Relaxed structures from a DFT study of these cases:
- tricarbonyl(trimethylenemethane)ruthenium adsorbed on a full inhibitor layer of (dimethylamino)trimethylsilane (bound by SiMe3(NMe2) + H* → SiC3H9* + C2H7N; 2.5 per nm²) on amorphous Si2N2O with 1.7 NH2, 3.4 OH and 3.4 NH per nm²
- the reaction Ru(tmm)(CO)3 → Ru(tmm)(CO)2* + CO (Ru(tmm)(CO)3 = tricarbonyl(trimethylenemethane)ruthenium) at a full inhibitor layer of (dimethylamino)trimethylsilane (bound by SiMe3(NMe2) + H* → SiC3H9* + C2H7N; 2.5 per nm²) on amorphous Si2N2O with 1.7 NH2, 3.4 OH and 3.4 NH per nm²
- the reaction O-H* + Ru(tmm)(CO)3 → O-Ru(CO)3(tmm·H)* (Ru(tmm)(CO)3 = tricarbonyl(trimethylenemethane)ruthenium) at a full inhibitor layer of (dimethylamino)trimethylsilane (bound by SiMe3(NMe2) + H* → SiC3H9* + C2H7N; 2.5 per nm²) on amorphous Si2N2O with 1.7 NH2, 3.4 OH and 3.4 NH per nm²
- tricarbonyl(trimethylenemethane)ruthenium adsorbed on a full inhibitor layer of (dimethylamino)trimethylsilane (bound by SiMe3(NMe2) + H* → SiC3H9* + C2H7N; 2.5 per nm²), less one molecule per cell, on amorphous Si2N2O with 1.7 NH2, 3.4 OH and 3.4 NH per nm²
- the reaction Ru(tmm)(CO)3 → Ru(tmm)(CO)2* + CO (Ru(tmm)(CO)3 = tricarbonyl(trimethylenemethane)ruthenium) at a full inhibitor layer of (dimethylamino)trimethylsilane (bound by SiMe3(NMe2) + H* → SiC3H9* + C2H7N; 2.5 per nm²), less one molecule per cell, on amorphous Si2N2O with 1.7 NH2, 3.4 OH and 3.4 NH per nm²
- the reaction O-H* + Ru(tmm)(CO)3 → O-Ru(CO)3(tmm·H)* (Ru(tmm)(CO)3 = tricarbonyl(trimethylenemethane)ruthenium) at a full inhibitor layer of (dimethylamino)trimethylsilane (bound by SiMe3(NMe2) + H* → SiC3H9* + C2H7N; 2.5 per nm²), less one molecule per cell, on amorphous Si2N2O with 1.7 NH2, 3.4 OH and 3.4 NH per nm²

They can include metastable forms and reference structures, such as a clean host or a free molecule. Learned potentials proposed many of the starting structures, and made any amorphous part.

A slab (C16H54N38O21RuSi38), relaxed in r2SCAN+rVV10 with the first 43 atoms held:
168
Lattice="10.922 0 0 0.0679 10.7905 0 0 0 32.5" pbc="T T F"
H 0.708 9.594 6
H 10.115 7.177 6.79
N 0.896 10.101 6.853
H 7.609 5.787 6.981
H 4.85 7.588 7.139
H 3.106 3.447 7.18
H 0.412 4.178 7.151
H 6.426 8.573 7.28
H 3.903 5.499 7.486
H 7.761 3.693 7.649
O 9.733 1.228 7.785
H 4.053 0.94 7.923
N 7.094 8.241 7.956
Si 10.594 10.637 7.956
N 2.712 3.195 8.079
Si 4.576 6.609 8.206
Si 7.427 6.565 8.23
Si 10.137 7.73 8.165
N 9.49 9.339 8.226
N 7.232 0.273 8.261
Si 1.631 9.395 8.302
H 3.095 9.39 8.338
N 7.762 3.069 8.437
Si 1.142 3.917 8.402
H 6.286 0.528 8.525
Si 8.35 1.501 8.583
N 0.922 7.84 8.628
Si 3.59 1.934 8.909
Si 7.85 9.495 8.861
N 6.018 6.035 9.082
N 8.939 6.819 9.06
N 0.775 10.541 9.269
N 3.588 7.161 9.469
O 0.424 2.97 9.571
N 1.164 5.246 9.554
Si 1.85 6.815 9.665
O 4.874 2.335 9.835
O 2.588 1.441 10.069
Si 8.107 3.356 10.133
N 8.503 1.684 10.305
N 9.365 4.446 10.44
Si 9.002 6.091 10.548
Si 0.161 4.258 10.594
Si 1.447 0.455 10.613
N 7.649 9.658 10.612
Si 6.165 5.47 10.73
N 6.688 3.834 10.95
Si 3.839 7.18 11.174
O 2.451 10.044 11.248
Si 7.768 0.539 11.255
Si 5.558 2.586 11.299
O 10.349 6.611 11.259
N 2.106 7.263 11.339
N 7.529 6.306 11.392
O 4.797 5.897 11.496
N 0.439 1.04 11.926
N 6.291 1.139 11.99
Si 1.802 8.794 12.038
O 4.418 8.389 12.087
N 0.131 9.114 12.073
O 4.605 3.426 12.303
N 0.397 4.001 12.345
Si 7.973 9.2 12.318
Si 10.434 7.631 12.526
N 8.796 10.725 12.531
Si 10.459 10.614 12.702
Si 0.839 2.413 12.928
Si 8.011 6.403 13.035
N 8.841 7.901 12.965
N 2.485 2.263 13.283
N 6.669 9.327 13.435
Si 5.985 0.181 13.46
Si 3.697 3.402 13.625
Si 4.004 8.981 13.597
Si 10.748 5.068 13.725
N 0.389 6.721 13.65
N 2.324 8.696 13.671
N 4.376 10.672 13.679
N 8.983 5.163 13.803
Si 3.31 1.116 14.291
O 3.231 4.79 14.302
N 6.858 6.458 14.266
O 10.657 10.469 14.336
O 0.083 2.104 14.384
O 6.653 0.992 14.747
Si 1.37 7.684 14.703
Si 6.424 8.088 14.704
N 4.427 2.386 14.797
N 4.749 8.19 14.892
O 6.864 3.709 15.035
Si 7.705 5.119 15.046
N 0.631 4.579 15.157
N 2.129 0.485 15.307
Si 0.444 0.768 15.266
H 4.196 7.438 15.302
Si 6.023 2.363 15.364
H 10.711 9.074 15.388
Si 2.216 5.067 15.582
H 0.218 3.855 15.724
N 2.364 6.761 15.738
O 0.426 8.46 15.786
H 2.432 10.42 15.797
O 7.227 8.466 16.067
N 8.094 5.488 16.628
H 2.247 7.095 16.687
O 10.895 0.639 16.803
H 4.877 10.26 16.801
H 8.538 6.361 16.859
H 7.927 0.438 16.957
O 2.6 4.419 17.029
N 5.942 2.209 17.125
H 5.514 1.307 17.336
H 5.223 2.873 17.419
O 9.982 3.167 17.408
H 7.983 4.868 17.413
H 3.221 0.699 17.643
Si 6.918 9.093 17.561
H 0.379 6.617 17.655
H 4.446 8.847 17.735
H 1.985 8.956 17.749
C 5.152 9.675 17.683
H 2.432 2.264 17.788
C 8.954 2.866 17.841
C 8.034 10.556 17.812
H 4.167 6.655 17.928
H 9.075 10.267 17.938
Si 0.849 0.372 18.212
C 2.479 1.259 18.204
H 10.739 5.133 18.415
H 0.38 8.738 18.436
H 5.932 4.507 18.456
Si 2.267 5.141 18.521
C 0.568 5.922 18.474
C 1.276 9.356 18.474
H 5.019 10.284 18.584
H 6.642 6.935 18.717
H 7.645 0.248 18.766
Ru 7.404 2.365 18.81
C 3.632 6.384 18.841
H 8.301 7.524 18.908
C 7.25 7.825 18.874
H 2.819 1.326 19.239
C 6.531 4.202 19.323
H 3.249 7.301 19.295
H 4.795 1.964 19.357
H 0.414 6.46 19.415
H 4.358 5.954 19.535
H 1.721 9.258 19.47
H 7.188 5.02 19.617
C 10.828 0.914 19.711
H 10.64 1.983 19.729
H 9.88 0.395 19.847
H 1.423 3.232 19.875
C 2.237 3.952 19.938
H 6.999 8.237 19.854
C 5.618 2.149 20.052
H 3.177 3.426 20.093
C 8.301 2.475 20.412
C 5.764 3.584 20.435
H 0.531 0.684 20.58
H 2.069 4.565 20.83
H 5.535 1.468 20.901
O 8.793 2.606 21.444
C 5.565 4.13 21.639
C 7.752 10.355 21.68
H 5.873 5.148 21.853
H 5.118 3.561 22.447
O 7.328 10.618 22.689

A slab (C15H54N38O20RuSi38), relaxed in r2SCAN+rVV10 with the first 43 atoms held:
166
Lattice="10.922 0 0 0.0679 10.7905 0 0 0 32.5" pbc="T T F"
H 0.708 9.594 6
H 10.115 7.177 6.79
N 0.896 10.101 6.853
H 7.609 5.787 6.981
H 4.85 7.588 7.139
H 3.106 3.447 7.18
H 0.412 4.178 7.151
H 6.426 8.573 7.28
H 3.903 5.499 7.486
H 7.761 3.693 7.649
O 9.733 1.228 7.785
H 4.053 0.94 7.923
N 7.094 8.241 7.956
Si 10.594 10.637 7.956
N 2.712 3.195 8.079
Si 4.576 6.609 8.206
Si 7.427 6.565 8.23
Si 10.137 7.73 8.165
N 9.49 9.339 8.226
N 7.232 0.273 8.261
Si 1.631 9.395 8.302
H 3.095 9.39 8.338
N 7.762 3.069 8.437
Si 1.142 3.917 8.402
H 6.286 0.528 8.525
Si 8.35 1.501 8.583
N 0.922 7.84 8.628
Si 3.59 1.934 8.909
Si 7.85 9.495 8.861
N 6.018 6.035 9.082
N 8.939 6.819 9.06
N 0.775 10.541 9.269
N 3.588 7.161 9.469
O 0.424 2.97 9.571
N 1.164 5.246 9.554
Si 1.85 6.815 9.665
O 4.874 2.335 9.835
O 2.588 1.441 10.069
Si 8.107 3.356 10.133
N 8.503 1.684 10.305
N 9.365 4.446 10.44
Si 9.002 6.091 10.548
Si 0.161 4.258 10.594
Si 1.448 0.454 10.613
N 7.649 9.658 10.612
Si 6.165 5.47 10.73
N 6.687 3.834 10.95
Si 3.838 7.18 11.174
O 2.452 10.044 11.248
Si 7.767 0.539 11.254
Si 5.558 2.586 11.3
O 10.35 6.612 11.257
N 2.106 7.263 11.339
N 7.528 6.307 11.391
O 4.797 5.897 11.496
N 0.439 1.04 11.927
N 6.291 1.139 11.989
Si 1.802 8.795 12.038
O 4.418 8.387 12.089
N 0.132 9.115 12.074
O 4.606 3.426 12.306
N 0.398 4 12.344
Si 7.973 9.2 12.318
Si 10.435 7.631 12.524
N 8.796 10.725 12.53
Si 10.459 10.614 12.702
Si 0.841 2.412 12.928
Si 8.011 6.404 13.035
N 8.842 7.901 12.964
N 2.487 2.262 13.284
N 6.67 9.325 13.435
Si 5.986 0.18 13.46
Si 3.698 3.401 13.629
N 0.391 6.719 13.647
Si 4.004 8.98 13.598
Si 10.749 5.067 13.724
N 2.324 8.696 13.672
N 4.377 10.671 13.678
N 8.985 5.163 13.799
Si 3.313 1.115 14.291
O 3.229 4.788 14.308
N 6.86 6.457 14.267
O 10.656 10.47 14.336
O 0.085 2.104 14.385
O 6.655 0.992 14.745
Si 1.367 7.684 14.702
Si 6.425 8.086 14.706
N 4.427 2.384 14.8
N 4.749 8.189 14.893
O 6.858 3.713 15.023
Si 7.71 5.115 15.043
N 0.628 4.581 15.158
N 2.131 0.481 15.304
Si 0.446 0.767 15.265
H 4.196 7.438 15.304
Si 6.026 2.364 15.361
H 10.704 9.074 15.378
Si 2.213 5.069 15.586
H 0.214 3.858 15.728
N 2.361 6.763 15.74
O 0.414 8.456 15.779
H 2.435 10.417 15.795
O 7.228 8.46 16.069
N 8.115 5.462 16.626
H 2.241 7.099 16.688
O 10.905 0.637 16.805
H 4.884 10.257 16.811
H 7.923 0.443 16.937
H 8.624 6.297 16.862
O 2.593 4.426 17.035
N 5.964 2.219 17.123
H 5.532 1.322 17.344
H 5.256 2.892 17.425
H 7.978 4.836 17.403
O 10.044 3.175 17.477
H 3.243 0.754 17.626
Si 6.931 9.094 17.56
H 0.375 6.61 17.651
H 2.083 8.995 17.669
C 5.168 9.679 17.696
H 2.418 2.299 17.781
H 4.463 8.851 17.761
C 8.049 10.559 17.789
C 9.003 2.861 17.871
H 4.157 6.676 17.922
H 9.094 10.277 17.895
Si 0.885 0.365 18.199
C 2.49 1.294 18.193
H 0.502 8.709 18.389
C 1.376 9.357 18.416
H 5.985 4.507 18.473
Si 2.271 5.149 18.529
H 10.745 5.16 18.483
C 0.579 5.946 18.493
H 5.041 10.294 18.593
H 7.672 0.252 18.748
Ru 7.436 2.35 18.81
C 3.654 6.372 18.843
H 6.657 6.964 18.779
H 8.332 7.525 18.883
C 7.287 7.846 18.887
H 2.831 1.365 19.227
C 6.576 4.188 19.341
H 3.297 7.272 19.349
H 4.822 1.949 19.357
H 0.452 6.519 19.416
H 1.85 9.26 19.398
H 4.401 5.909 19.492
H 7.237 4.999 19.649
C 10.863 0.841 19.72
H 9.921 0.309 19.842
H 10.663 1.907 19.778
H 1.418 3.244 19.882
C 2.233 3.962 19.947
H 7.082 8.284 19.868
C 5.65 2.131 20.048
H 3.172 3.434 20.107
C 8.31 2.401 20.427
C 5.793 3.565 20.441
H 0.573 0.588 20.577
H 2.063 4.577 20.838
H 5.578 1.443 20.892
O 8.785 2.48 21.472
C 5.577 4.106 21.644
H 5.882 5.123 21.865
H 5.12 3.534 22.443

A slab (C13H46N38O21RuSi37), relaxed in r2SCAN+rVV10 with the first 43 atoms held:
156
Lattice="10.922 0 0 0.0679 10.7905 0 0 0 30" pbc="T T F"
H 0.708 9.594 6
H 10.115 7.177 6.79
N 0.896 10.101 6.853
H 7.609 5.787 6.981
H 4.85 7.588 7.139
H 3.106 3.447 7.18
H 0.412 4.178 7.151
H 6.426 8.573 7.281
H 3.903 5.499 7.486
H 7.761 3.693 7.649
O 9.733 1.228 7.785
H 4.053 0.94 7.923
N 7.094 8.241 7.956
Si 10.594 10.637 7.956
N 2.712 3.195 8.079
Si 4.576 6.609 8.206
Si 7.427 6.565 8.23
Si 10.137 7.73 8.165
N 9.49 9.339 8.226
N 7.232 0.273 8.261
Si 1.631 9.395 8.302
H 3.095 9.39 8.338
N 7.762 3.069 8.437
Si 1.142 3.917 8.402
H 6.286 0.528 8.525
Si 8.35 1.501 8.583
N 0.922 7.84 8.628
Si 3.59 1.934 8.909
Si 7.85 9.495 8.861
N 6.018 6.035 9.082
N 8.939 6.819 9.06
N 0.775 10.541 9.269
N 3.588 7.161 9.469
O 0.424 2.97 9.571
N 1.164 5.246 9.554
Si 1.85 6.815 9.665
O 4.874 2.335 9.835
O 2.588 1.441 10.069
Si 8.107 3.356 10.133
N 8.503 1.684 10.305
N 9.365 4.446 10.44
Si 9.002 6.091 10.548
Si 0.161 4.258 10.594
Si 1.46 0.44 10.608
N 7.651 9.661 10.609
Si 6.164 5.467 10.73
N 6.686 3.83 10.953
Si 3.832 7.172 11.184
Si 7.764 0.541 11.259
Si 5.558 2.576 11.297
O 10.34 6.607 11.284
N 2.101 7.252 11.346
O 2.453 10.03 11.26
N 7.524 6.31 11.393
O 4.798 5.892 11.499
N 0.445 1.041 11.894
N 6.268 1.118 11.98
O 4.385 8.372 12.129
Si 1.807 8.78 12.059
N 0.136 9.109 12.07
O 4.589 3.39 12.298
N 0.429 4.018 12.321
Si 7.962 9.203 12.311
Si 10.427 7.639 12.545
N 8.8 10.723 12.533
Si 10.468 10.616 12.68
Si 0.857 2.42 12.874
Si 8.012 6.408 13.037
N 8.83 7.912 12.972
N 2.473 2.24 13.343
Si 5.923 0.165 13.448
N 6.629 9.316 13.397
Si 3.716 3.366 13.64
Si 3.984 8.965 13.649
Si 10.745 5.069 13.703
N 0.365 6.738 13.696
N 2.308 8.675 13.71
N 4.314 10.663 13.738
N 8.989 5.147 13.751
O 3.222 4.796 14.213
O 10.925 2.146 14.269
N 6.885 6.445 14.306
O 10.723 10.47 14.309
Si 3.277 1.121 14.41
O 6.626 0.927 14.729
Si 6.441 8.088 14.688
N 4.439 2.373 14.844
O 6.838 3.666 14.81
Si 1.368 7.676 14.76
N 4.77 8.175 14.928
Si 7.705 5.036 14.979
N 0.604 4.563 15.145
Si 0.358 0.873 15.222
Si 6.073 2.332 15.364
H 4.242 7.428 15.373
N 2.042 0.643 15.491
H 0.315 3.68 15.534
Si 2.217 5.017 15.505
H 10.791 9.113 15.452
N 2.332 6.697 15.791
O 0.483 8.493 15.876
O 7.356 8.505 15.987
H 7.524 9.451 16.059
H 2.322 10.689 16.145
O 10.495 0.996 16.609
N 8.082 5.212 16.62
O 2.664 4.188 16.816
H 2.12 6.945 16.751
H 8.487 6.086 16.928
N 6.423 2.265 17.036
H 8.468 4.428 17.124
O 4.42 10.301 17.372
H 5.469 5.175 17.516
H 6.079 1.482 17.57
H 6.333 3.114 17.576
H 9.223 9.246 17.751
H 4.505 6.549 18.023
H 8.111 10.605 18.013
H 1.253 9.577 18.083
Si 10.389 0.543 18.188
H 3.892 2.104 18.344
Si 3.214 4.462 18.344
C 4.752 5.512 18.269
C 9.046 10.145 18.346
C 4.785 10.019 18.422
H 1.913 0.311 18.633
C 1.1 10.462 18.708
H 9.163 2.56 18.876
H 1.709 6.375 18.931
H 10.914 2.819 18.951
C 3.521 2.79 19.108
C 10.115 2.104 19.16
H 5.276 5.524 19.228
H 0.941 4.829 19.276
C 1.892 5.366 19.311
O 7.392 7.408 19.363
H 8.916 9.834 19.384
H 2.595 2.372 19.512
C 6.648 8.234 19.626
H 1.002 10.126 19.745
H 4.251 2.829 19.92
H 2.812 8.351 20.15
H 10.088 1.927 20.238
Ru 5.387 9.574 20.178
C 6.511 0.259 20.385
H 2.174 5.465 20.362
O 7.165 1.184 20.561
C 3.709 8.198 20.737
H 2.865 10.734 20.812
H 4.016 7.17 20.881
C 3.757 10.523 21.386
C 4.06 9.168 21.727
H 4.036 0.523 22.04
C 5.337 8.972 22.34
H 5.681 7.961 22.518
H 5.712 9.729 23.017

A slab (C13H46N38O21RuSi37), relaxed in r2SCAN+rVV10 with the first 43 atoms held:
156
Lattice="10.922 0 0 0.0679 10.7905 0 0 0 30" pbc="T T F"
H 0.708 9.594 6
H 10.115 7.177 6.79
N 0.896 10.101 6.853
H 7.609 5.787 6.981
H 4.85 7.588 7.139
H 3.106 3.447 7.18
H 0.412 4.178 7.151
H 6.426 8.573 7.281
H 3.903 5.499 7.486
H 7.761 3.693 7.649
O 9.733 1.228 7.785
H 4.053 0.94 7.923
N 7.094 8.241 7.956
Si 10.594 10.637 7.956
N 2.712 3.195 8.079
Si 4.576 6.609 8.206
Si 7.427 6.565 8.23
Si 10.137 7.73 8.165
N 9.49 9.339 8.226
N 7.232 0.273 8.261
Si 1.631 9.395 8.302
H 3.095 9.39 8.338
N 7.762 3.069 8.437
Si 1.142 3.917 8.402
H 6.286 0.528 8.525
Si 8.35 1.501 8.583
N 0.922 7.84 8.628
Si 3.59 1.934 8.909
Si 7.85 9.495 8.861
N 6.018 6.035 9.082
N 8.939 6.819 9.06
N 0.775 10.541 9.269
N 3.588 7.161 9.469
O 0.424 2.97 9.571
N 1.164 5.246 9.554
Si 1.85 6.815 9.665
O 4.874 2.335 9.835
O 2.588 1.441 10.069
Si 8.107 3.356 10.133
N 8.503 1.684 10.305
N 9.365 4.446 10.44
Si 9.002 6.091 10.548
Si 0.161 4.258 10.594
Si 1.46 0.439 10.608
N 7.655 9.652 10.608
Si 6.164 5.466 10.731
N 6.685 3.828 10.955
Si 3.833 7.171 11.184
Si 7.761 0.536 11.251
Si 5.557 2.571 11.299
O 10.338 6.612 11.284
N 2.102 7.255 11.346
O 2.455 10.032 11.264
N 7.525 6.314 11.393
O 4.794 5.886 11.498
N 0.443 1.04 11.892
N 6.256 1.099 11.953
O 4.39 8.364 12.138
Si 1.811 8.781 12.063
N 0.14 9.112 12.084
O 4.603 3.374 12.328
N 0.436 4.017 12.318
Si 7.963 9.202 12.313
Si 10.432 7.638 12.548
N 8.798 10.724 12.528
Si 10.465 10.62 12.683
Si 0.86 2.418 12.869
Si 8.008 6.417 13.037
N 8.837 7.917 12.984
N 2.473 2.223 13.34
Si 5.932 0.166 13.44
N 6.637 9.313 13.406
Si 3.707 3.353 13.658
Si 10.751 5.064 13.697
N 8.996 5.157 13.745
N 0.376 6.73 13.688
N 2.312 8.672 13.714
Si 3.988 8.96 13.657
N 4.325 10.656 13.756
O 3.2 4.776 14.235
O 10.921 2.156 14.257
N 6.89 6.451 14.307
O 10.708 10.485 14.32
Si 3.268 1.106 14.417
O 6.645 0.994 14.658
Si 6.431 8.091 14.707
O 6.783 3.708 14.782
Si 1.376 7.662 14.76
N 4.407 2.364 14.884
N 4.758 8.166 14.948
Si 7.73 5.018 14.964
N 0.584 4.564 15.149
Si 0.346 0.897 15.226
Si 6.052 2.356 15.342
H 4.239 7.373 15.32
H 10.881 9.183 15.39
N 2.028 0.628 15.491
Si 2.196 4.996 15.531
H 0.227 3.742 15.609
N 2.33 6.68 15.793
O 0.475 8.497 15.85
H 8.107 8.843 15.995
O 7.189 8.572 16.081
H 2.284 10.657 16.135
N 8.333 5.028 16.547
O 10.48 1.039 16.606
H 9.043 5.711 16.773
H 2.173 6.959 16.755
O 2.605 4.167 16.851
N 6.327 2.361 17.029
H 7.298 2.465 17.295
H 7.672 4.962 17.309
H 5.914 1.614 17.57
H 4.852 6.164 17.584
H 5.517 4.513 17.659
H 4.474 8.437 17.789
H 8.16 10.709 17.827
H 6.068 10.206 18.043
H 9.258 9.349 18.068
Si 10.387 0.696 18.217
C 4.882 5.242 18.169
H 1.178 9.673 18.206
Si 3.214 4.447 18.361
C 9.004 10.353 18.42
H 3.789 2.061 18.535
H 1.913 0.416 18.585
H 9.229 2.816 18.786
H 0.054 3.001 18.827
H 1.758 6.453 18.808
C 4.104 8.638 18.789
C 1.081 10.614 18.756
O 7.877 7.037 18.92
C 5.67 10.434 19.025
C 10.158 2.324 19.088
H 5.332 5.47 19.137
H 3.21 8.112 19.099
C 3.382 2.806 19.222
C 2.005 5.514 19.309
C 7.058 7.644 19.439
C 4.386 9.91 19.372
H 5.952 0.548 19.51
H 1.063 4.982 19.466
H 8.677 10.264 19.458
H 2.423 2.438 19.592
H 1.042 10.373 19.822
H 4.061 2.885 20.075
H 10.144 2.211 20.174
H 2.407 5.764 20.295
Ru 5.712 8.648 20.362
C 4.013 10.062 20.742
H 3.111 9.577 21.094
H 4.236 0.174 21.265
C 5.043 7.181 21.39
C 6.898 9.367 21.676
O 4.608 6.3 21.979
O 7.597 9.84 22.449

A slab (C13H46N38O21RuSi37), relaxed in r2SCAN+rVV10 with the first 43 atoms held:
156
Lattice="10.922 0 0 0.0679 10.7905 0 0 0 30" pbc="T T F"
H 0.708 9.594 6
H 10.115 7.177 6.79
N 0.896 10.101 6.853
H 7.609 5.787 6.981
H 4.85 7.588 7.139
H 3.106 3.447 7.18
H 0.412 4.178 7.151
H 6.426 8.573 7.281
H 3.903 5.499 7.486
H 7.761 3.693 7.649
O 9.733 1.228 7.785
H 4.053 0.94 7.923
N 7.094 8.241 7.956
Si 10.594 10.637 7.956
N 2.712 3.195 8.079
Si 4.576 6.609 8.206
Si 7.427 6.565 8.23
Si 10.137 7.73 8.165
N 9.49 9.339 8.226
N 7.232 0.273 8.261
Si 1.631 9.395 8.302
H 3.095 9.39 8.338
N 7.762 3.069 8.437
Si 1.142 3.917 8.402
H 6.286 0.528 8.525
Si 8.35 1.501 8.583
N 0.922 7.84 8.628
Si 3.59 1.934 8.909
Si 7.85 9.495 8.861
N 6.018 6.035 9.082
N 8.939 6.819 9.06
N 0.775 10.541 9.269
N 3.588 7.161 9.469
O 0.424 2.97 9.571
N 1.164 5.246 9.554
Si 1.85 6.815 9.665
O 4.874 2.335 9.835
O 2.588 1.441 10.069
Si 8.107 3.356 10.133
N 8.503 1.684 10.305
N 9.365 4.446 10.44
Si 9.002 6.091 10.548
Si 0.161 4.258 10.594
Si 1.46 0.44 10.607
N 7.651 9.661 10.609
Si 6.164 5.468 10.73
N 6.686 3.83 10.953
Si 3.833 7.173 11.184
Si 7.764 0.541 11.259
Si 5.558 2.577 11.297
O 10.34 6.607 11.284
N 2.101 7.252 11.346
O 2.453 10.031 11.26
N 7.524 6.311 11.394
O 4.798 5.893 11.499
N 0.445 1.041 11.894
N 6.268 1.119 11.98
O 4.386 8.373 12.129
Si 1.808 8.78 12.058
N 0.137 9.109 12.071
O 4.588 3.391 12.297
N 0.429 4.018 12.321
Si 7.963 9.204 12.311
Si 10.427 7.639 12.544
N 8.8 10.724 12.534
Si 10.468 10.616 12.679
Si 0.856 2.42 12.873
Si 8.013 6.41 13.037
N 8.831 7.914 12.973
N 2.472 2.239 13.343
Si 5.923 0.165 13.448
N 6.63 9.317 13.396
Si 3.714 3.366 13.638
Si 3.985 8.965 13.649
Si 10.744 5.069 13.703
N 0.366 6.737 13.694
N 2.309 8.674 13.71
N 4.314 10.663 13.738
N 8.988 5.149 13.751
O 3.221 4.795 14.214
O 10.924 2.146 14.269
N 6.885 6.447 14.305
O 10.725 10.47 14.308
Si 3.277 1.121 14.409
O 6.624 0.926 14.73
Si 6.442 8.09 14.689
N 4.438 2.373 14.843
O 6.834 3.667 14.799
Si 1.368 7.675 14.758
N 4.77 8.175 14.928
Si 7.702 5.034 14.975
N 0.604 4.563 15.146
Si 0.358 0.873 15.221
Si 6.072 2.333 15.359
H 4.243 7.429 15.373
H 10.794 9.116 15.444
N 2.042 0.643 15.49
H 0.313 3.68 15.534
Si 2.217 5.016 15.506
N 2.331 6.696 15.791
O 0.48 8.492 15.872
O 7.357 8.512 15.987
H 7.53 9.458 16.046
H 2.322 10.693 16.148
O 10.497 0.995 16.611
N 8.072 5.201 16.618
O 2.667 4.192 16.82
H 2.112 6.942 16.751
H 8.501 6.062 16.93
N 6.429 2.274 17.031
H 8.427 4.404 17.125
O 4.447 10.325 17.354
H 5.461 5.195 17.526
H 6.107 1.482 17.565
H 6.317 3.121 17.571
H 9.235 9.243 17.763
H 4.502 6.572 18.037
H 1.272 9.557 18.044
H 8.136 10.606 18.038
Si 10.42 0.532 18.188
Si 3.201 4.487 18.349
C 4.743 5.532 18.279
H 4.004 2.162 18.447
C 4.808 10.041 18.404
C 9.071 10.142 18.361
H 1.948 0.283 18.596
C 1.133 10.438 18.677
H 9.228 2.553 18.936
H 0.059 2.797 18.953
H 1.748 6.434 18.959
C 10.184 2.085 19.182
C 3.507 2.833 19.15
H 0.901 4.906 19.184
H 5.266 5.538 19.239
C 1.869 5.4 19.294
O 7.39 7.408 19.343
H 8.95 9.83 19.401
H 2.565 2.367 19.45
C 6.653 8.24 19.606
H 1.047 10.095 19.713
H 4.132 2.924 20.043
H 2.814 8.392 20.118
Ru 5.399 9.586 20.163
H 10.193 1.898 20.258
C 6.536 0.261 20.376
H 2.098 5.436 20.363
O 7.195 1.18 20.561
C 3.706 8.226 20.709
H 2.888 10.774 20.793
H 4.001 7.194 20.851
C 3.776 10.549 21.367
C 4.062 9.189 21.706
H 4.063 0.542 22.026
C 5.336 8.977 22.321
H 5.669 7.962 22.495
H 5.717 9.727 23.003
